Relaxed crystal structures

Ba(BF4)2 (C2/m), relaxed in PBE:
{"group": "C2/m", "cell": {"a": 12.781, "b": 5.114, "c": 4.939, "beta": 113.17}, "sites": [["Ba", "2a", 0, 0, 0], ["B", "4i", 0.3481, 0, 0.2993], ["F", "4i", 0.2294, 0, 0.15], ["F", "4i", 0.4004, 0, 0.0904], ["F", "8j", 0.116, 0.2733, 0.5253]]}

BaLu2F8 (C2/m), relaxed in PBE:
{"group": "C2/m", "cell": {"a": 6.97, "b": 10.501, "c": 4.275, "beta": 99.1}, "sites": [["Ba", "2a", 0, 0, 0], ["Lu", "4h", 0.5, 0.1756, 0.5], ["F", "8j", 0.1874, 0.1413, 0.5611], ["F", "4i", 0.3943, 0, 0.2283], ["F", "4g", 0.5, 0.2379, 0]]}

BaLu2F8 (I222), relaxed in PBE:
{"group": "I222", "cell": {"a": 4.275, "b": 12.195, "c": 5.796}, "sites": [["Ba", "2a", 0, 0, 0], ["Lu", "4g", 0, 0.3387, 0], ["F", "4j", 0, 0.5, 0.2249], ["F", "4h", 0.5, 0.3941, 0], ["F", "8k", 0.2459, 0.3008, 0.3483]]}

BaBi2F8 (I222), relaxed in PBE:
{"group": "I222", "cell": {"a": 4.499, "b": 12.874, "c": 5.862}, "sites": [["Ba", "2a", 0, 0, 0], ["Bi", "4g", 0, 0.3388, 0], ["F", "4j", 0, 0.5, 0.2432], ["F", "4h", 0.5, 0.3967, 0], ["F", "8k", 0.2514, 0.3043, 0.3585]]}

BaBi2F8 (P1), relaxed in PBE:
{"group": "P1", "cell": {"a": 4.602, "b": 7.4, "c": 5.948, "alpha": 111.95, "beta": 90.96, "gamma": 108.63}, "sites": [["Ba", "1a", 0, 0, 0], ["Bi", "1a", 0.3054, 0.687, 0.3385], ["Bi", "1a", 0.6384, 0.332, 0.6656], ["F", "1a", 0.0153, 0.6252, 0.6245], ["F", "1a", 0.163, 0.2061, 0.7114], ["F", "1a", 0.3672, 0.374, 0.3698], ["F", "1a", 0.5146, 0.9667, 0.7108], ["F", "1a", 0.5164, 0.0056, 0.2543], ["F", "1a", 0.5442, 0.6097, 0.9005], ["F", "1a", 0.889, 0.403, 0.0656], ["F", "1a", 0.9414, 0.8118, 0.3283]]}

BaLu2F8 (I-4m2), relaxed in PBE:
{"group": "I-4m2", "cell": {"a": 6.991, "c": 7.76}, "sites": [["Ba", "2a", 0, 0, 0], ["Lu", "2c", 0, 0.5, 0.25], ["Lu", "2d", 0, 0.5, 0.75], ["F", "8h", 0.244, 0.744, 0.25], ["F", "8i", 0.3432, 0, 0.0045]]}

BaLu2F8 (I-42m), relaxed in PBE:
{"group": "I-42m", "cell": {"a": 6.507, "c": 7.696}, "sites": [["Ba", "2a", 0, 0, 0], ["Lu", "4d", 0, 0.5, 0.25], ["F", "8g", 0.3237, 0, 0.5], ["F", "8i", 0.2013, 0.2013, 0.2262]]}

BaBi2F8 (R-3m), relaxed in PBE:
{"group": "R-3m", "cell": {"a": 4.185, "c": 33.205}, "sites": [["Ba", "3a", 0, 0, 0], ["Bi", "6c", 0, 0, 0.2211], ["F", "6c", 0, 0, 0.0795], ["F", "6c", 0, 0, 0.1541], ["F", "6c", 0, 0, 0.3006], ["F", "6c", 0, 0, 0.4477]]}

BaBi2F8 (Imm2), relaxed in PBE:
{"group": "Imm2", "cell": {"a": 4.269, "b": 13.229, "c": 5.932}, "sites": [["Ba", "2a", 0, 0, 0], ["Bi", "4d", 0, 0.336, -0.0103], ["F", "4d", 0.5, 0.106, 0.1546], ["F", "2b", 0.5, 0, 0.714], ["F", "2a", 0, 0, 0.4414], ["F", "4d", 0, 0.2008, 0.3454], ["F", "4d", 0.5, 0.3153, 0.3082]]}

BaBi2F8 (P1), relaxed in PBE:
{"group": "P1", "cell": {"a": 4.404, "b": 7.672, "c": 5.897, "alpha": 111.6, "beta": 86.12, "gamma": 105.42}, "sites": [["Ba", "1a", 0, 0, 0], ["Bi", "1a", 0.225, 0.664, 0.3057], ["Bi", "1a", 0.6091, 0.3407, 0.67], ["F", "1a", 0.0543, 0.9264, 0.4154], ["F", "1a", 0.152, 0.3628, 0.5354], ["F", "1a", 0.1954, 0.3593, 0.9964], ["F", "1a", 0.3899, 0.7692, 0.0101], ["F", "1a", 0.5523, 0.0622, 0.7453], ["F", "1a", 0.5893, 0.1794, 0.2787], ["F", "1a", 0.7896, 0.5774, 0.1035], ["F", "1a", 0.8232, 0.635, 0.5995]]}

BaYb2F8 (C2/m), relaxed in PBE:
{"group": "C2/m", "cell": {"a": 6.987, "b": 10.535, "c": 4.296, "beta": 98.97}, "sites": [["Ba", "2a", 0, 0, 0], ["Yb", "4h", 0.5, 0.1755, 0.5], ["F", "8j", 0.1872, 0.1414, 0.5652], ["F", "4i", 0.3913, 0, 0.2301], ["F", "4g", 0.5, 0.2371, 0]]}
